Relaxed structures from a DFT study of an O vacancy near the interface of amorphous SiO2 on amorphous InGaZnO4 (model 2)

They can include metastable forms and reference structures, such as a clean host or a free molecule. Learned potentials proposed many of the starting structures, and made any amorphous part.

A periodic cell (Ga20In20O149Si35Zn20, charge +1, net moment 1 μB), relaxed in HSE06:
244
Lattice="11 0 0 0 11 0 0 0 26.7144" pbc="T T T"
In 8.36 5.633 0.024
O 3.542 9.021 0.144
In 10.967 9.062 0.094
Zn 9.017 1.19 0.205
O 6.944 1.388 0.163
O 7.252 3.865 0.499
Zn 10.837 3.527 0.577
O 6.72 6.799 0.712
Zn 5.863 0.011 0.832
O 6.827 9.382 0.911
Ga 2.573 10.489 1.071
O 9.731 10.609 1.051
Zn 2.639 7.532 1.236
O 9.76 7.935 1.402
O 9.596 2.456 1.737
O 3.935 6.194 1.685
O 4.255 0.014 1.771
Zn 2.561 2.536 1.76
O 1.446 9.189 1.814
O 1.155 4.028 2.01
O 9.086 5.321 2.046
O 1.713 0.866 2.11
Zn 10.692 0.822 2.286
In 8.477 9.283 2.329
Zn 10.688 6.609 2.362
In 5.714 6.564 2.535
In 7.883 3.326 2.587
O 1.486 6.83 2.949
O 3.679 3.29 3.092
In 2.856 5.214 3.192
O 7.411 7.595 3.412
Ga 4.541 10.241 3.445
Ga 1.602 8.606 3.634
In 0.074 3.69 3.728
O 6.737 5.039 3.657
O 3.495 8.751 3.71
O 8.852 10.785 3.687
Ga 8.466 5.958 3.754
O 6.317 10.178 3.792
O 0.193 1.71 4.117
Zn 1.904 0.839 4.199
Zn 4.706 2.311 4.422
O 9.169 4.059 4.359
O 4.421 6.28 4.403
O 10.004 6.735 4.404
O 3.763 0.531 4.508
O 0.881 10.055 4.627
Ga 7.444 0.162 4.989
Zn 10.198 0.277 5.012
O 1.494 4.705 5.068
Zn 6.717 8.472 5.059
Ga 5.7 5.161 5.332
Ga 3.649 7.713 5.438
O 1.727 7.835 5.539
O 4.491 3.78 5.729
O 5.973 1.238 5.828
O 8.682 1.325 5.834
O 4.945 9.013 5.996
In 0.179 6.418 6.094
O 7.982 9.575 6.07
Ga 2.684 3.752 6.193
O 6.552 6.712 6.169
O 2.352 1.919 6.253
In 9.028 3.344 6.353
O 7.047 4.23 6.39
In 4.301 0.038 6.507
Ga 1.014 9.537 6.465
O 10.918 0.111 6.936
O 3.875 6.718 7.032
O 9.515 5.361 7.102
Zn 6.25 2.632 7.268
Ga 7.689 5.798 7.335
O 2.591 9.982 7.291
Ga 0.946 1.573 7.41
O 10.849 3.049 7.402
O 10.739 8.413 7.372
Zn 5.475 7.749 7.531
Ga 8.883 8.885 7.519
Zn 8.915 0.7 7.692
O 2.667 4.208 7.966
O 0.975 6.199 8.149
O 8.098 2.41 8.188
O 8.115 7.431 8.326
Ga 2.892 6.053 8.402
O 4.477 0.599 8.528
Zn 10.945 4.571 8.611
O 8.511 10.174 8.782
Zn 3.342 2.617 8.877
O 5.398 3.083 8.955
O 1.701 1.501 9.08
O 7.179 5.254 9.08
O 5.368 8.753 9.09
Ga 0.583 7.874 9.2
In 3.494 9.739 9.166
O 2.514 7.755 9.543
O 4.169 5.809 9.797
Ga 8.67 6.226 9.816
Ga 8.613 2.779 9.9
Ga 5.626 4.661 9.914
O 0.505 9.608 10.035
O 9.962 1.506 10.078
O 9.504 4.444 10.166
O 10.244 7.164 10.218
Zn 9.806 10.521 10.196
In 5.297 1.366 10.357
In 6.894 8.905 10.432
Ga 0.687 1.988 10.511
O 3.753 2.693 10.838
O 1.047 3.781 10.894
O 3.451 10.588 11.045
O 7.354 2.164 11.125
Ga 3.692 7.082 11.15
O 7.835 7.113 11.209
O 6.047 10.675 11.301
O 8.623 9.713 11.576
Ga 2.745 3.9 11.689
O 5.909 4.755 11.738
In 1.553 10.107 11.749
Zn 10.59 4.67 11.939
O 5.303 7.9 11.882
O 0.871 1.09 12.094
O 3.002 5.673 12.253
In 9.614 7.937 12.28
O 2.709 8.265 12.278
In 7.532 0.394 12.514
Zn 6.891 3.398 12.688
O 10.781 6.325 12.811
In 6.67 6.393 12.81
In 4.348 9.671 12.764
Zn 1.462 7.051 13.188
O 0.293 9.06 13.284
O 2.601 3.403 13.45
O 6.162 1.859 13.524
O 10.327 3.459 13.616
O 8.06 4.718 13.564
O 2.422 10.482 13.789
O 8.956 0.676 13.854
In 0.939 2.106 13.883
O 8.145 7.553 13.853
O 5.612 10.494 14.149
In 3.445 5.066 14.295
O 5.256 6.211 14.418
Si 1.118 9.848 14.479
Si 9.161 4.077 14.596
Si 5.598 0.991 14.779
O 0.147 0.055 14.989
O 2.163 6.504 15.075
Si 9.508 10.954 15.153
O 4.139 1.504 15.254
O 8.969 9.459 15.341
O 8.309 2.99 15.443
Si 8.154 8.082 15.383
O 4.018 8.227 15.624
O 1.629 2.441 15.725
Si 5.283 7.22 15.723
O 1.429 8.905 15.741
O 9.843 4.999 15.759
O 6.587 8.128 15.813
O 6.59 1.125 16.06
Si 2.512 7.762 16.057
Si 3.145 2.388 16.152
O 3.857 3.96 16.166
O 9.171 0.747 16.505
Si 7.979 1.828 16.508
O 8.848 7.206 16.523
O 5.068 6.196 16.954
Si 9.391 5.809 17.094
Si 4.644 4.717 17.434
O 2.53 7.5 17.629
O 3.152 1.921 17.68
O 5.921 3.867 17.83
O 8.234 5.034 17.909
O 7.966 2.393 18.014
O 10.549 6.144 18.167
O 0.747 0.757 18.431
Si 7.391 3.806 18.514
O 3.648 4.799 18.67
Si 2.018 1.739 18.808
Si 2.567 7.893 19.2
O 1.407 3.159 19.271
O 9.871 9.751 19.27
O 2.98 9.428 19.455
Si 10.856 0.025 19.584
Si 10.851 6.52 19.722
O 1.126 7.499 19.78
O 2.896 1.045 19.981
O 3.645 7.02 20.002
O 7.342 3.846 20.116
Si 3.794 5.433 20.162
O 9.923 1.104 20.371
O 9.69 7.402 20.442
O 0.122 5.119 20.505
Si 2.559 10.568 20.534
Si 9.295 8.964 20.612
O 0.963 10.482 20.646
Si 1.259 3.971 20.662
O 5.247 5.229 20.757
O 2.647 4.725 21.038
O 7.706 9.026 20.971
Si 6.495 4.435 21.364
Si 9.403 0.559 21.813
O 0.987 2.847 21.789
O 9.824 9.947 21.848
O 7.786 0.506 21.933
O 3.198 10.419 21.98
O 7.375 5.463 22.207
Si 7.255 9.978 22.234
O 5.894 3.232 22.253
O 5.665 9.856 22.317
O 10.054 1.488 22.957
Si 4.409 10.579 23.009
Si 0.472 2.244 23.182
O 4.846 1.089 23.349
O 9.633 4.947 23.384
O 8.861 7.363 23.376
Si 8.28 5.846 23.484
Si 5.303 2.603 23.593
O 7.837 9.668 23.726
O 1.401 1.202 24.024
O 3.966 3.362 24.164
O 0.491 3.463 24.229
O 0.943 6 24.265
Si 8.882 8.62 24.393
O 3.938 9.896 24.387
Si 10.793 4.879 24.476
O 6.443 2.742 24.748
O 3.221 7.338 24.797
O 7.543 5.576 24.864
O 10.29 9.175 24.881
Si 2.052 6.375 25.38
Si 4.022 8.629 25.37
O 5.599 8.276 25.476
Si 1.234 1.259 25.646
Si 3.463 3.523 25.684
O 8.188 8.088 25.794
O 2.752 4.955 25.89
O 10.248 4.897 26.027
O 10.821 1.82 26.198
O 2.405 2.354 26.236
O 1.544 10.798 26.258
Si 6.342 2.844 26.359
Si 6.771 8.157 26.547
O 1.299 7.148 26.582
O 4.75 3.172 26.658

A periodic cell (Ga20In20O149Si35Zn20, charge +1, net moment 1 μB), relaxed in HSE06:
244
Lattice="11 0 0 0 11 0 0 0 26.7144" pbc="T T T"
In 8.361 5.636 0.018
In 0.001 9.048 0.08
O 3.572 9.074 0.13
Zn 9.03 1.147 0.204
O 6.95 1.373 0.154
O 7.263 3.851 0.492
Zn 10.745 3.518 0.604
O 6.729 6.804 0.699
Zn 5.873 0.002 0.845
O 6.842 9.374 0.917
O 9.756 10.571 1.034
Ga 2.588 10.533 1.097
Zn 2.682 7.585 1.206
O 9.788 7.881 1.362
Zn 2.407 2.581 1.684
O 3.952 6.247 1.68
O 4.28 0.024 1.813
O 9.55 2.39 1.755
O 1.483 9.199 1.801
O 1.051 4.075 2.019
O 9.08 5.284 2.042
O 1.722 0.872 2.169
Zn 10.711 6.561 2.34
In 8.523 9.236 2.298
Zn 10.649 0.757 2.384
In 5.735 6.569 2.529
In 7.873 3.317 2.583
O 3.615 3.371 2.915
O 1.498 6.859 2.935
In 2.831 5.267 3.165
O 7.445 7.572 3.412
Ga 4.608 10.253 3.477
O 6.739 5.017 3.63
Ga 1.664 8.617 3.616
O 3.562 8.762 3.717
O 9.023 10.703 3.674
In 0.068 3.672 3.786
Ga 8.491 5.913 3.761
O 6.407 10.218 3.752
O 0.21 1.696 4.152
Zn 4.589 2.392 4.172
Zn 1.968 0.854 4.278
O 9.138 4.015 4.375
O 4.426 6.233 4.405
O 10.047 6.665 4.394
O 3.936 0.601 4.565
O 1.016 10.058 4.616
Ga 7.577 0.092 4.919
Zn 10.282 0.246 5.118
O 1.54 4.683 5.058
Zn 6.783 8.426 5.076
Ga 5.722 5.123 5.308
Ga 3.693 7.686 5.443
O 1.772 7.8 5.532
O 4.542 3.655 5.663
O 8.726 1.277 5.814
O 5.027 8.963 5.95
O 8.087 9.528 6.037
In 0.208 6.393 6.108
O 6.577 6.677 6.145
O 2.31 1.88 6.22
Ga 2.705 3.691 6.177
O 6.258 0.909 6.317
In 9.033 3.266 6.396
O 7.046 4.205 6.374
Ga 1.125 9.501 6.459
In 4.411 10.973 6.577
O 0.055 0.001 6.919
O 3.918 6.688 7.035
O 9.531 5.319 7.083
Zn 6.131 2.728 7.282
Ga 7.722 5.782 7.312
O 2.725 9.88 7.277
Ga 0.905 1.534 7.421
O 10.872 3.047 7.401
O 10.807 8.376 7.378
Zn 5.509 7.719 7.536
Ga 8.978 8.889 7.515
Zn 7.937 0.586 7.564
O 2.75 4.173 7.929
O 8.031 2.429 8.194
O 1.006 6.156 8.159
O 8.178 7.421 8.275
Ga 2.912 6.02 8.392
O 4.41 0.642 8.601
Zn 10.936 4.556 8.63
O 8.395 10.151 8.758
Zn 3.318 2.567 8.895
O 5.369 3.108 9.004
O 5.399 8.801 9.042
O 1.658 1.492 9.093
O 7.151 5.301 9.055
Ga 0.604 7.87 9.207
In 3.504 9.739 9.21
O 2.518 7.763 9.544
O 4.152 5.816 9.809
Ga 8.664 6.247 9.797
Ga 8.602 2.774 9.886
Ga 5.624 4.691 9.921
O 0.486 9.62 10.025
O 9.474 4.457 10.149
Zn 9.799 10.587 10.063
O 9.943 1.539 10.161
O 10.254 7.16 10.207
In 5.257 1.39 10.429
In 6.927 8.964 10.385
Ga 0.675 2.009 10.534
O 3.692 2.683 10.866
O 1.022 3.814 10.879
O 7.337 2.188 11.123
O 3.446 10.592 11.08
Ga 3.666 7.094 11.158
O 7.825 7.157 11.176
O 6.057 10.688 11.306
O 8.658 9.759 11.52
Ga 2.712 3.921 11.698
O 5.911 4.779 11.741
In 1.527 10.127 11.752
Zn 10.559 4.695 11.93
O 5.274 7.914 11.869
O 0.892 1.117 12.113
In 9.611 7.979 12.248
O 2.982 5.688 12.257
O 2.674 8.274 12.28
In 7.575 0.426 12.471
Zn 6.886 3.42 12.7
O 10.748 6.35 12.805
In 6.66 6.435 12.787
In 4.328 9.664 12.792
Zn 1.432 7.063 13.194
O 0.274 9.085 13.29
O 6.16 1.856 13.5
O 2.573 3.434 13.461
O 10.315 3.478 13.608
O 8.054 4.748 13.561
O 8.13 7.601 13.825
O 2.414 10.486 13.801
O 8.955 0.695 13.855
In 0.925 2.127 13.902
O 5.58 10.498 14.17
In 3.439 5.089 14.294
O 5.251 6.232 14.408
Si 1.106 9.863 14.486
Si 9.154 4.1 14.59
Si 5.591 1.003 14.765
O 0.142 0.074 14.999
O 2.147 6.518 15.073
O 4.138 1.544 15.236
Si 9.502 10.973 15.155
O 8.963 9.479 15.347
O 8.297 3.014 15.434
Si 8.144 8.104 15.364
O 4.005 8.243 15.607
O 1.624 2.458 15.74
Si 5.276 7.242 15.712
O 1.41 8.915 15.747
O 9.848 5.01 15.755
O 6.579 8.15 15.801
O 6.582 1.147 16.048
Si 3.146 2.412 16.149
Si 2.501 7.776 16.052
O 3.849 3.989 16.166
O 9.163 0.772 16.503
Si 7.969 1.85 16.498
O 8.837 7.215 16.494
O 5.061 6.224 16.948
Si 9.391 5.829 17.082
Si 4.642 4.744 17.43
O 2.534 7.508 17.623
O 3.168 1.941 17.677
O 5.924 3.896 17.815
O 8.241 5.056 17.906
O 7.958 2.414 18.005
O 10.549 6.176 18.152
O 0.758 0.78 18.423
Si 7.389 3.829 18.504
O 3.657 4.821 18.674
Si 2.031 1.76 18.802
Si 2.571 7.911 19.189
O 1.421 3.178 19.27
O 9.881 9.773 19.26
O 2.982 9.448 19.432
Si 10.866 0.046 19.573
Si 10.855 6.54 19.708
O 1.132 7.516 19.773
O 2.907 1.063 19.975
O 3.651 7.046 19.999
O 7.336 3.868 20.105
Si 3.8 5.459 20.165
O 9.933 1.125 20.363
O 9.697 7.422 20.433
O 0.125 5.137 20.488
Si 2.567 10.584 20.518
Si 9.306 8.985 20.6
O 0.971 10.502 20.636
Si 1.265 3.993 20.657
O 5.25 5.26 20.768
O 2.648 4.754 21.038
O 7.717 9.046 20.961
Si 6.501 4.459 21.359
Si 9.413 0.578 21.804
O 0.994 2.873 21.79
O 9.835 9.967 21.838
O 7.796 0.525 21.926
O 3.21 10.42 21.961
O 7.394 5.48 22.198
Si 7.271 9.995 22.226
O 5.905 3.257 22.251
O 5.681 9.868 22.309
O 10.064 1.505 22.95
Si 4.421 10.593 22.987
Si 0.48 2.262 23.18
O 4.848 1.107 23.316
O 9.648 4.963 23.388
O 8.873 7.377 23.371
Si 8.292 5.86 23.479
Si 5.313 2.615 23.582
O 7.856 9.685 23.717
O 1.404 1.217 24.027
O 3.975 3.369 24.16
O 0.498 3.473 24.236
O 0.957 6.006 24.274
Si 8.898 8.635 24.385
O 3.951 9.919 24.369
Si 10.802 4.889 24.484
O 6.456 2.734 24.736
O 3.235 7.366 24.793
O 7.549 5.588 24.856
O 10.309 9.182 24.872
Si 2.076 6.389 25.375
Si 4.039 8.659 25.358
O 5.613 8.295 25.464
Si 1.23 1.281 25.647
Si 3.482 3.538 25.682
O 8.2 8.106 25.785
O 2.789 4.978 25.89
O 10.248 4.905 26.031
O 10.812 1.83 26.199
O 2.393 2.391 26.239
Si 6.355 2.83 26.348
O 1.565 10.835 26.277
Si 6.782 8.165 26.535
O 4.766 3.166 26.644
O 1.326 7.165 26.578

A periodic cell (Ga20In20O149Si35Zn20), relaxed in HSE06:
244
Lattice="11 0 0 0 11 0 0 0 26.7144" pbc="T T T"
In 0.007 9.023 0.045
In 8.366 5.586 0.096
O 3.566 9.047 0.12
Zn 9.03 1.159 0.211
O 6.934 1.352 0.154
Zn 10.768 3.494 0.645
O 7.233 3.823 0.589
O 6.752 6.801 0.726
Zn 5.836 10.987 0.831
O 6.798 9.359 0.899
O 9.749 10.539 0.937
Ga 2.552 10.516 1.096
Zn 2.687 7.562 1.225
O 9.809 7.853 1.334
O 3.987 6.256 1.706
O 4.232 0.042 1.777
O 9.543 2.4 1.76
Zn 2.436 2.542 1.759
O 1.475 9.17 1.798
O 1.074 4.033 2.057
O 9.108 5.3 2.076
O 1.65 0.856 2.153
In 8.528 9.217 2.219
Zn 10.592 0.738 2.4
Zn 10.727 6.547 2.353
In 5.755 6.647 2.582
In 7.818 3.235 2.7
O 3.669 3.357 2.932
O 1.52 6.831 2.94
In 2.877 5.25 3.196
O 7.461 7.672 3.436
Ga 4.572 10.311 3.471
O 8.992 10.82 3.469
Ga 1.648 8.592 3.628
O 6.765 5.072 3.651
O 3.547 8.805 3.714
O 6.385 10.372 3.707
In 0.068 3.616 3.813
Ga 8.504 5.947 3.784
Ga 7.48 0.873 4.097
O 0.145 1.646 4.244
Zn 4.698 2.402 4.215
Zn 1.873 0.799 4.258
O 9.156 4.06 4.395
O 4.449 6.302 4.412
O 10.062 6.716 4.404
O 3.829 0.647 4.504
O 0.911 10.009 4.602
O 1.547 4.66 5.067
Zn 6.901 8.782 5.061
Zn 10.036 0.11 5.164
Ga 5.74 5.208 5.336
Ga 3.73 7.762 5.447
O 1.794 7.806 5.533
O 8.539 1.366 5.58
O 4.53 3.749 5.621
O 5.051 9.079 5.926
In 0.237 6.379 6.097
O 6.641 6.772 6.134
O 8.324 9.615 6.084
Ga 2.733 3.687 6.186
O 6.038 1.119 6.314
O 2.372 1.861 6.309
In 8.993 3.253 6.391
O 7.033 4.267 6.413
Ga 1.093 9.509 6.452
In 4.264 0.129 6.564
O 0.003 0.014 6.899
O 3.954 6.752 7.04
O 9.538 5.339 7.089
Zn 7.736 0.403 7.185
Zn 6.14 2.774 7.344
Ga 7.733 5.835 7.318
O 2.692 9.902 7.27
Ga 0.875 1.533 7.407
O 10.861 3.056 7.353
O 10.857 8.37 7.431
Zn 5.566 7.809 7.469
Ga 9.037 8.882 7.572
O 2.803 4.181 7.934
O 8.045 2.3 8.117
O 1.035 6.137 8.148
O 8.209 7.435 8.341
Ga 2.948 6.03 8.376
Zn 10.901 4.57 8.585
O 4.358 0.649 8.652
O 8.333 10.167 8.755
Zn 3.3 2.551 8.912
O 5.411 8.783 9.047
O 1.61 1.509 9.091
O 5.382 3.118 9.066
O 7.161 5.305 9.062
Ga 0.623 7.851 9.218
In 3.528 9.724 9.195
O 2.53 7.766 9.546
Ga 8.585 2.721 9.803
O 4.146 5.813 9.826
Ga 8.675 6.223 9.821
Ga 5.635 4.716 9.938
O 0.466 9.602 10.037
Zn 9.798 10.608 9.995
O 9.468 4.419 10.121
O 9.935 1.536 10.19
O 10.291 7.107 10.232
In 7.025 9.018 10.274
In 5.262 1.384 10.438
Ga 0.662 2.011 10.555
O 3.663 2.641 10.889
O 1.02 3.803 10.929
O 7.346 2.187 11.104
O 3.443 10.556 11.085
Ga 3.653 7.088 11.167
O 7.833 7.18 11.176
O 6.079 10.668 11.296
O 8.705 9.771 11.507
Ga 2.716 3.904 11.717
O 5.916 4.787 11.762
In 1.522 10.112 11.751
Zn 10.546 4.691 11.921
O 5.239 7.883 11.908
O 0.893 1.103 12.126
In 9.617 7.979 12.244
O 2.973 5.676 12.27
O 2.64 8.256 12.286
In 7.617 0.43 12.425
Zn 6.91 3.418 12.683
O 10.722 6.331 12.837
In 6.653 6.463 12.778
In 4.342 9.649 12.775
Zn 1.414 7.043 13.198
O 0.263 9.075 13.309
O 6.186 1.843 13.486
O 2.597 3.425 13.489
O 10.322 3.458 13.623
O 8.066 4.742 13.569
O 8.128 7.608 13.836
O 2.412 10.476 13.809
O 8.933 0.669 13.88
In 0.942 2.119 13.906
O 5.561 10.486 14.179
In 3.456 5.098 14.293
O 5.267 6.226 14.434
Si 1.106 9.854 14.493
Si 9.162 4.089 14.595
Si 5.603 0.995 14.748
O 0.141 0.065 15.013
O 2.152 6.51 15.091
O 4.158 1.559 15.224
Si 9.504 10.957 15.172
Si 8.146 8.095 15.377
O 8.981 9.46 15.393
O 8.3 3.014 15.453
O 4.009 8.237 15.63
Si 5.283 7.242 15.73
O 1.635 2.445 15.753
O 9.861 4.993 15.768
O 6.583 8.155 15.824
O 1.414 8.912 15.761
O 6.585 1.138 16.043
Si 3.163 2.414 16.14
Si 2.503 7.772 16.062
O 3.861 3.993 16.175
O 9.166 0.766 16.517
Si 7.968 1.84 16.502
O 8.819 7.184 16.506
O 5.071 6.228 16.973
Si 9.401 5.811 17.09
Si 4.651 4.744 17.438
O 2.536 7.509 17.639
O 3.193 1.938 17.67
O 5.935 3.904 17.834
O 8.274 5.028 17.942
O 7.945 2.393 18.017
O 10.566 6.177 18.15
O 0.782 0.764 18.414
Si 7.398 3.812 18.523
O 3.663 4.809 18.683
Si 2.052 1.751 18.789
Si 2.585 7.898 19.206
O 9.91 9.757 19.248
O 1.431 3.163 19.264
O 3.001 9.432 19.463
Si 10.887 0.036 19.564
Si 10.866 6.527 19.709
O 1.148 7.496 19.795
O 2.929 1.056 19.963
O 3.667 7.029 20.011
O 7.337 3.847 20.128
Si 3.804 5.44 20.174
O 9.945 1.114 20.344
O 9.706 7.411 20.429
O 0.123 5.116 20.482
Si 2.585 10.587 20.528
Si 9.319 8.975 20.586
O 0.989 10.506 20.639
Si 1.266 3.973 20.654
O 5.245 5.223 20.791
O 7.728 9.041 20.936
O 2.643 4.742 21.041
Si 6.493 4.419 21.387
Si 9.421 0.57 21.786
O 0.998 2.848 21.78
O 9.845 9.959 21.82
O 7.804 0.518 21.895
O 3.225 10.457 21.975
Si 7.279 9.989 22.204
O 5.897 3.207 22.266
O 7.363 5.43 22.257
O 5.688 9.867 22.284
O 10.064 1.495 22.934
Si 4.442 10.58 23.003
Si 0.483 2.245 23.177
O 4.894 1.074 23.391
O 9.631 4.945 23.418
O 8.821 7.354 23.366
Si 8.272 5.833 23.526
Si 5.327 2.598 23.625
O 7.869 9.685 23.69
O 1.401 1.2 24.023
O 3.975 3.342 24.178
O 0.501 3.461 24.221
O 0.942 5.985 24.288
Si 8.891 8.619 24.373
O 3.964 9.867 24.357
Si 10.792 4.863 24.509
O 6.466 2.772 24.775
O 3.222 7.331 24.78
O 10.328 9.121 24.824
O 7.561 5.577 24.923
Si 2.069 6.361 25.383
Si 4.033 8.615 25.358
O 5.6 8.221 25.454
Si 1.223 1.265 25.649
Si 3.472 3.509 25.701
O 8.19 8.138 25.779
O 2.78 4.951 25.897
O 10.25 4.866 26.054
O 10.809 1.827 26.185
O 2.391 2.36 26.242
O 1.557 10.809 26.257
Si 6.348 2.824 26.395
Si 6.773 8.137 26.528
O 1.333 7.143 26.586
O 4.753 3.146 26.665

A periodic cell (Ga20In20O149Si35Zn20, charge -1, net moment 1 μB), relaxed in HSE06:
244
Lattice="11 0 0 0 11 0 0 0 26.7144" pbc="T T T"
In 0.004 9.009 0.044
O 6.929 1.342 0.13
In 8.37 5.587 0.106
O 3.559 9.037 0.11
Zn 9.029 1.143 0.202
Zn 10.768 3.479 0.646
O 7.231 3.819 0.57
O 6.748 6.801 0.716
Zn 5.839 10.99 0.849
O 6.8 9.361 0.888
O 9.748 10.522 0.926
Ga 2.545 10.511 1.09
Zn 2.679 7.552 1.231
O 9.794 7.825 1.31
O 9.529 2.381 1.729
O 3.986 6.25 1.699
O 4.223 0.037 1.768
Zn 2.429 2.536 1.786
O 1.464 9.164 1.785
O 1.067 4.016 2.05
O 1.639 0.848 2.139
O 9.093 5.282 2.077
In 8.53 9.205 2.219
Zn 10.581 0.74 2.401
Zn 10.715 6.542 2.368
In 5.748 6.657 2.585
In 7.827 3.236 2.697
O 3.692 3.358 2.914
O 1.518 6.829 2.929
In 2.885 5.247 3.204
O 7.459 7.676 3.43
Ga 4.566 10.309 3.47
O 8.99 10.819 3.458
Ga 1.643 8.589 3.627
O 6.756 5.075 3.651
O 3.543 8.802 3.696
O 6.38 10.377 3.692
In 0.083 3.63 3.84
Ga 8.494 5.941 3.792
Ga 7.476 0.88 4.083
O 0.137 1.645 4.232
Zn 4.706 2.4 4.209
Zn 1.863 0.794 4.261
O 9.149 4.06 4.393
O 4.448 6.306 4.415
O 10.054 6.723 4.393
O 3.821 0.65 4.493
O 0.898 10.008 4.595
O 1.572 4.665 5.065
Zn 6.896 8.784 5.059
Zn 10.026 0.106 5.163
Ga 5.74 5.21 5.34
Ga 3.727 7.763 5.448
O 1.797 7.812 5.525
O 8.531 1.365 5.572
O 4.539 3.742 5.621
O 5.045 9.083 5.916
In 0.238 6.377 6.094
O 6.642 6.777 6.137
O 8.324 9.614 6.079
Ga 2.744 3.681 6.189
O 6.03 1.121 6.314
O 2.373 1.853 6.312
In 8.988 3.255 6.39
O 7.028 4.27 6.423
Ga 1.088 9.508 6.451
In 4.249 0.141 6.56
O 10.998 0.014 6.898
O 3.953 6.755 7.047
O 9.532 5.341 7.103
Zn 7.726 0.404 7.178
Zn 6.132 2.775 7.35
Ga 7.727 5.839 7.328
O 2.686 9.902 7.27
Ga 0.873 1.532 7.41
O 10.859 3.055 7.351
O 10.858 8.368 7.434
Zn 5.562 7.819 7.469
Ga 9.039 8.883 7.567
O 2.811 4.172 7.939
O 8.045 2.3 8.117
O 1.043 6.141 8.17
Ga 2.953 6.02 8.381
O 8.205 7.446 8.355
Zn 10.898 4.575 8.577
O 4.351 0.655 8.655
O 8.34 10.175 8.749
Zn 3.302 2.544 8.917
O 1.604 1.509 9.098
O 5.391 3.111 9.083
O 7.159 5.311 9.077
O 5.412 8.792 9.052
Ga 0.631 7.848 9.223
In 3.524 9.728 9.195
O 2.542 7.769 9.566
Ga 8.586 2.728 9.8
O 4.144 5.803 9.838
Ga 8.68 6.227 9.828
Ga 5.636 4.712 9.95
O 0.485 9.605 10.038
Zn 9.82 10.608 9.974
O 9.469 4.423 10.131
O 9.93 1.537 10.203
O 10.296 7.114 10.246
In 7.045 9.025 10.256
In 5.251 1.369 10.45
Ga 0.658 2.017 10.56
O 3.659 2.642 10.898
O 1.018 3.803 10.95
O 7.356 2.195 11.113
O 3.458 10.576 11.091
Ga 3.648 7.1 11.163
O 7.839 7.186 11.186
O 6.094 10.66 11.319
O 8.731 9.78 11.502
Ga 2.719 3.915 11.717
O 5.908 4.787 11.781
In 1.534 10.12 11.758
Zn 10.544 4.702 11.919
O 5.236 7.874 11.919
O 0.887 1.105 12.133
In 9.626 7.985 12.243
O 2.962 5.691 12.274
O 2.648 8.274 12.302
In 7.664 0.447 12.396
Zn 6.906 3.415 12.688
In 6.654 6.469 12.778
In 4.37 9.659 12.761
O 10.72 6.333 12.857
Zn 1.413 7.056 13.193
O 0.269 9.078 13.33
O 6.207 1.827 13.495
O 2.612 3.436 13.497
O 10.323 3.452 13.633
O 8.062 4.736 13.591
O 8.13 7.614 13.848
O 2.41 10.501 13.822
O 8.921 0.66 13.91
In 0.957 2.127 13.903
O 5.537 10.475 14.218
In 3.466 5.118 14.283
O 5.277 6.238 14.454
Si 1.112 9.866 14.503
Si 9.165 4.082 14.602
Si 5.611 0.989 14.754
O 0.143 0.069 15.037
O 2.158 6.52 15.099
O 4.173 1.582 15.225
Si 9.509 10.951 15.192
Si 8.151 8.095 15.387
O 8.997 9.452 15.424
O 8.311 3.012 15.477
Si 5.292 7.252 15.746
O 4.017 8.244 15.662
O 1.641 2.454 15.758
O 9.871 4.986 15.776
O 6.592 8.164 15.847
O 1.427 8.927 15.777
O 6.586 1.135 16.058
Si 3.172 2.43 16.134
Si 2.507 7.778 16.069
O 3.865 4.01 16.181
O 9.166 0.757 16.542
Si 7.97 1.831 16.513
O 8.816 7.173 16.517
O 5.086 6.238 16.995
Si 9.409 5.804 17.092
Si 4.659 4.752 17.44
O 2.528 7.499 17.647
O 3.203 1.946 17.666
O 5.942 3.909 17.837
O 7.941 2.384 18.032
O 8.291 5.019 17.956
O 10.577 6.177 18.149
O 0.789 0.767 18.405
Si 7.402 3.809 18.527
O 3.672 4.81 18.689
Si 2.058 1.755 18.777
Si 2.584 7.896 19.208
O 9.918 9.754 19.236
O 1.435 3.166 19.257
O 3 9.431 19.458
Si 10.89 0.038 19.551
Si 10.869 6.525 19.709
O 1.149 7.497 19.808
O 2.932 1.057 19.954
O 3.666 7.03 20.018
O 7.336 3.848 20.132
Si 3.805 5.441 20.179
O 9.943 1.114 20.326
O 9.705 7.411 20.421
O 0.125 5.114 20.481
Si 2.586 10.59 20.52
Si 1.267 3.97 20.65
Si 9.321 8.976 20.573
O 0.99 10.511 20.63
O 5.245 5.229 20.801
O 7.729 9.043 20.918
O 2.643 4.74 21.04
Si 6.492 4.417 21.39
Si 9.418 0.572 21.769
O 0.997 2.838 21.766
O 9.845 9.963 21.804
O 7.8 0.517 21.872
O 3.228 10.456 21.965
Si 7.279 9.989 22.189
O 5.892 3.198 22.255
O 7.362 5.425 22.262
O 5.688 9.861 22.269
O 10.056 1.499 22.916
Si 4.443 10.572 22.997
Si 0.48 2.24 23.167
O 4.899 1.065 23.382
O 9.635 4.95 23.41
O 8.813 7.357 23.353
Si 8.275 5.834 23.528
Si 5.326 2.592 23.619
O 7.876 9.692 23.671
O 1.394 1.188 24.004
O 3.972 3.334 24.163
O 0.502 3.46 24.201
O 0.945 5.978 24.279
O 3.962 9.856 24.344
Si 8.889 8.62 24.365
Si 10.794 4.859 24.505
O 6.469 2.77 24.76
O 3.224 7.323 24.764
O 10.33 9.112 24.812
O 7.571 5.58 24.924
Si 2.073 6.354 25.375
O 5.599 8.218 25.443
Si 4.031 8.606 25.353
Si 1.222 1.255 25.636
Si 3.469 3.497 25.691
O 8.181 8.148 25.763
O 2.785 4.944 25.88
O 10.25 4.855 26.046
O 10.804 1.817 26.158
O 2.388 2.349 26.215
O 1.561 10.799 26.239
Si 6.349 2.817 26.384
Si 6.77 8.138 26.524
O 4.753 3.133 26.646
O 1.337 7.137 26.572
